Relaxed surfaces of Mg3SSe2 (P63/mmc)

Miller indices refer to the conventional cell with roughly a = 3.8 Å, c = 18.7 Å. A slab's termination, or an adsorbate's site, needn't be the most stable one. Unless it was free, the lattice is the bulk crystal's, which may come from another functional.

A (10-10) slab (24 Mg, 8 S and 16 Se atoms), relaxed in r2SCAN+rVV10:
48
Lattice="3.7813 0 0 0 18.7806 0 0 0 30.6937" pbc="T T F"
S 0 14.085 7.424
Mg 1.891 12.661 8.379
Mg 1.891 15.51 8.379
Se 0 10.904 9.256
Se 0 17.267 9.256
Mg 1.891 9.505 10.471
Mg 1.891 18.666 10.471
S 1.891 14.085 10.611
Se 0 1.646 11.355
Se 0 7.744 11.355
Mg 0 12.52 11.465
Mg 0 15.651 11.465
Mg 1.891 2.994 12.685
Mg 1.891 6.397 12.685
Se 1.891 10.986 12.658
Se 1.891 17.185 12.658
S 0 4.695 13.487
Mg 0 0.068 13.588
Mg 0 9.323 13.588
S 0 14.085 13.828
Se 1.891 1.558 14.819
Se 1.891 7.833 14.819
Mg 1.891 12.568 14.822
Mg 1.891 15.603 14.822
Mg 0 3.178 15.872
Mg 0 6.213 15.872
Se 0 10.948 15.875
Se 0 17.223 15.875
S 1.891 4.695 16.865
Mg 1.891 9.458 17.106
Mg 1.891 18.713 17.106
S 1.891 14.085 17.206
Se 0 1.596 18.036
Se 0 7.795 18.036
Mg 0 12.384 18.008
Mg 0 15.787 18.008
Mg 1.891 3.13 19.228
Mg 1.891 6.26 19.228
Se 1.891 11.036 19.338
Se 1.891 17.135 19.338
S 0 4.695 20.082
Mg 0 0.115 20.223
Mg 0 9.275 20.223
Se 1.891 1.513 21.437
Se 1.891 7.877 21.437
Mg 0 3.271 22.315
Mg 0 6.12 22.315
S 1.891 4.695 23.269

A (10-12) slab (24 Mg, 8 S and 16 Se atoms), relaxed in r2SCAN+rVV10:
48
Lattice="3.7813 0 0 0 19.8899 0 0 0 29.8078" pbc="T T F"
Mg 1.891 14.219 8.074
Se 0 15.761 8.43
S 1.891 12.024 8.889
Mg 0 10.188 9.532
Se 1.891 8.435 9.626
Mg 0 6.557 10.41
Mg 1.891 16.567 10.402
Mg 0 13.03 10.521
Se 1.891 4.75 10.638
Mg 0 2.815 11.523
Se 0 17.728 11.692
Se 1.891 14.335 11.781
S 1.891 1.284 11.864
S 0 11.011 11.947
Mg 1.891 9.199 12.368
Se 0 7.455 12.873
Mg 1.891 5.52 13.246
Mg 1.891 19.072 13.156
Mg 0 15.625 13.357
Mg 1.891 12.09 13.53
Se 0 3.818 13.963
Mg 1.891 1.955 14.292
S 0 0.141 14.841
Se 0 13.357 14.916
Se 1.891 16.718 14.892
S 1.891 10.044 14.967
Mg 0 8.23 15.516
Se 1.891 6.367 15.845
Mg 0 17.985 16.278
Mg 1.891 14.45 16.451
Mg 0 4.665 16.562
Mg 0 11.003 16.652
Se 1.891 2.73 16.935
Mg 0 0.986 17.44
S 0 8.901 17.944
S 1.891 19.064 17.861
Se 0 15.74 18.027
Se 1.891 12.347 18.116
Mg 1.891 7.37 18.284
Se 0 5.435 19.169
Mg 1.891 17.045 19.287
Mg 1.891 3.628 19.398
Mg 0 13.508 19.406
Se 0 1.75 20.182
Mg 1.891 19.887 20.276
S 0 18.051 20.918
Se 1.891 14.314 21.378
Mg 0 15.856 21.733

A (1 1 -2 12) slab (54 Mg, 18 S and 36 Se atoms), relaxed in r2SCAN+rVV10:
108
Lattice="6.5495 0 0 0 29.4527 0 0 0 24.0286" pbc="T T F"
Se 1.174 12.528 6.997
Se 5.375 27.254 6.997
Se 0.916 2.771 7.057
Se 5.634 17.498 7.057
S 2.96 7.507 7.263
S 3.59 22.234 7.263
Mg 6.348 0.3 7.386
Mg 2.219 9.947 7.418
Mg 0.201 15.026 7.386
Mg 4.33 24.674 7.418
Mg 1.898 5.162 7.509
Mg 4.652 19.888 7.509
Se 4.406 10.896 8.23
Se 2.144 25.622 8.23
Se 4.245 1.263 8.347
Se 2.305 15.989 8.347
Mg 5.077 8.202 8.439
Mg 3.158 13.368 8.429
Mg 1.473 22.928 8.439
Mg 3.392 28.094 8.429
S 6.403 6.062 8.535
S 0.146 20.789 8.535
Mg 5.505 3.603 8.571
Mg 1.044 18.33 8.571
Mg 0.022 12.016 9.374
Mg 6.527 26.742 9.374
Mg 2.069 2.257 9.456
Se 5.413 14.436 9.495
Mg 4.481 16.984 9.456
Se 1.136 29.162 9.495
S 3.239 4.601 9.58
Se 0.934 9.512 9.568
S 3.31 19.327 9.58
Se 5.615 24.239 9.568
Mg 2.07 7.099 9.673
Mg 4.48 21.825 9.673
Mg 3.322 10.535 10.675
Mg 3.227 25.261 10.675
Mg 5.338 0.791 10.767
Se 2.187 13.01 10.819
Mg 1.211 15.517 10.767
Se 4.362 27.736 10.819
S 6.521 3.138 10.882
Mg 5.469 5.594 10.86
Se 4.303 8.033 10.91
S 0.028 17.864 10.882
Mg 1.08 20.32 10.86
Se 2.247 22.76 10.91
Se 5.467 11.571 11.935
Se 1.083 26.297 11.935
S 3.215 1.7 12.014
Mg 2.172 4.077 11.99
Mg 0 9.063 12.014
Mg 4.378 14.049 12.039
S 3.334 16.426 12.014
Mg 4.378 18.803 11.99
Mg 0 23.789 12.014
Mg 2.172 28.775 12.039
Se 1.083 6.554 12.093
Se 5.467 21.281 12.093
S 6.521 0.261 13.146
Se 2.247 10.092 13.119
S 0.028 14.988 13.146
Se 4.303 24.818 13.119
Se 4.362 5.116 13.209
Mg 1.08 12.532 13.168
Se 2.187 19.842 13.209
Mg 5.469 27.258 13.168
Mg 5.338 2.608 13.262
Mg 1.211 17.335 13.262
Mg 3.227 7.591 13.354
Mg 3.322 22.317 13.354
Mg 4.48 11.027 14.355
S 3.31 13.525 14.449
Mg 2.07 25.753 14.355
S 3.239 28.251 14.449
Se 1.136 3.69 14.533
Se 5.615 8.613 14.461
Se 5.413 18.416 14.533
Se 0.934 23.34 14.461
Mg 2.069 1.142 14.573
Mg 4.481 15.868 14.573
Mg 6.527 6.11 14.654
Mg 0.022 20.836 14.654
S 0.146 12.063 15.493
Mg 1.044 14.522 15.458
S 6.403 26.789 15.493
Mg 5.505 29.249 15.458
Mg 3.392 4.757 15.6
Mg 1.473 9.923 15.589
Mg 3.158 19.484 15.6
Mg 5.077 24.65 15.589
Se 4.245 2.136 15.682
Se 2.305 16.863 15.682
Se 2.144 7.23 15.798
Se 4.406 21.956 15.798
Mg 4.652 12.964 16.52
Mg 1.898 27.69 16.52
Mg 6.348 3.099 16.642
Mg 4.33 8.178 16.611
Mg 0.201 17.825 16.642
Mg 2.219 22.904 16.611
S 3.59 10.618 16.766
S 2.96 25.345 16.766
Se 0.916 0.628 16.971
Se 5.375 5.598 17.031
Se 5.634 15.354 16.971
Se 1.174 20.324 17.031

A (21-30) slab (54 Mg, 18 S and 36 Se atoms), relaxed in r2SCAN+rVV10:
108
Lattice="10.0045 0 0 0 18.7806 0 0 0 26.6973" pbc="T T F"
S 0.444 14.085 7.306
Se 4.354 10.936 7.827
Se 4.354 17.235 7.827
Mg 2.214 12.511 7.998
Mg 2.214 15.66 7.998
S 6.84 14.085 8.422
Mg 6.328 0.073 8.613
Mg 6.328 9.317 8.613
Se 8.423 1.757 8.698
Se 8.423 7.633 8.698
Mg 8.839 12.671 8.927
Mg 8.839 15.5 8.927
Se 0.724 10.887 9.214
Se 0.724 17.284 9.214
S 2.348 4.695 9.516
Mg 0.45 3.147 9.601
Mg 0.45 6.243 9.601
Mg 2.996 9.596 9.633
Mg 2.996 18.575 9.633
S 3.124 14.085 9.733
Mg 5.269 12.565 9.753
Mg 5.269 15.606 9.753
Se 4.851 1.654 9.925
Se 4.851 7.736 9.925
Se 7.246 10.953 10.405
Se 7.246 17.218 10.405
Mg 7.051 2.994 10.577
Mg 7.051 6.396 10.577
Mg 9.24 0.111 10.706
Mg 9.24 9.279 10.706
S 9.02 4.695 10.968
S 9.467 14.085 11.021
Se 1.395 1.491 11.264
Se 1.395 7.899 11.264
Mg 1.494 12.509 11.366
Mg 1.494 15.662 11.366
Mg 3.397 3.199 11.548
Mg 3.397 6.191 11.548
Se 3.648 11.01 11.715
Se 3.648 17.161 11.715
S 5.58 4.695 11.915
Mg 5.653 0.082 12.037
Mg 5.653 9.309 12.037
S 5.898 14.085 12.111
Se 7.831 1.534 12.583
Se 7.831 7.856 12.583
Mg 7.94 12.557 12.573
Mg 7.94 15.614 12.573
Mg 9.882 3.186 13.035
Mg 9.882 6.204 13.035
Se 0.044 11.014 13.003
Se 0.044 17.157 13.003
Mg 2.144 0 13.349
S 2.001 4.695 13.297
Mg 2.144 9.39 13.349
S 2.287 14.085 13.401
Se 4.243 1.624 13.695
Se 4.243 7.766 13.695
Mg 4.411 12.576 13.662
Mg 4.411 15.595 13.662
Mg 6.352 3.166 14.124
Mg 6.352 6.224 14.124
Se 6.461 10.924 14.115
Se 6.461 17.247 14.115
S 8.394 4.695 14.587
Mg 8.639 9.472 14.66
Mg 8.639 18.699 14.66
S 8.712 14.085 14.782
Se 0.639 1.62 14.982
Se 0.639 7.771 14.982
Mg 0.891 12.59 15.15
Mg 0.891 15.581 15.15
Mg 2.794 3.119 15.331
Mg 2.794 6.272 15.331
Se 2.892 10.882 15.433
Se 2.892 17.289 15.433
S 4.825 4.695 15.677
S 5.272 14.085 15.729
Mg 5.052 9.502 15.991
Mg 5.052 18.669 15.991
Mg 7.242 12.384 16.12
Mg 7.242 15.787 16.12
Se 7.046 1.562 16.292
Se 7.046 7.828 16.292
Se 9.441 11.044 16.773
Se 9.441 17.127 16.773
Mg 9.023 3.175 16.944
Mg 9.023 6.216 16.944
S 1.164 4.695 16.964
Mg 1.292 0.206 17.064
Mg 1.292 9.185 17.064
Mg 3.837 12.538 17.097
Mg 3.837 15.633 17.097
S 1.94 14.085 17.181
Se 3.564 1.497 17.483
Se 3.564 7.893 17.483
Mg 5.454 3.281 17.77
Mg 5.454 6.109 17.77
Se 5.869 11.147 17.999
Se 5.869 17.024 17.999
Mg 7.964 9.464 18.084
Mg 7.964 18.707 18.084
S 7.452 4.695 18.276
Mg 2.074 3.12 18.699
Mg 2.074 6.27 18.699
Se 9.938 1.545 18.87
Se 9.938 7.845 18.87
S 3.843 4.695 19.391
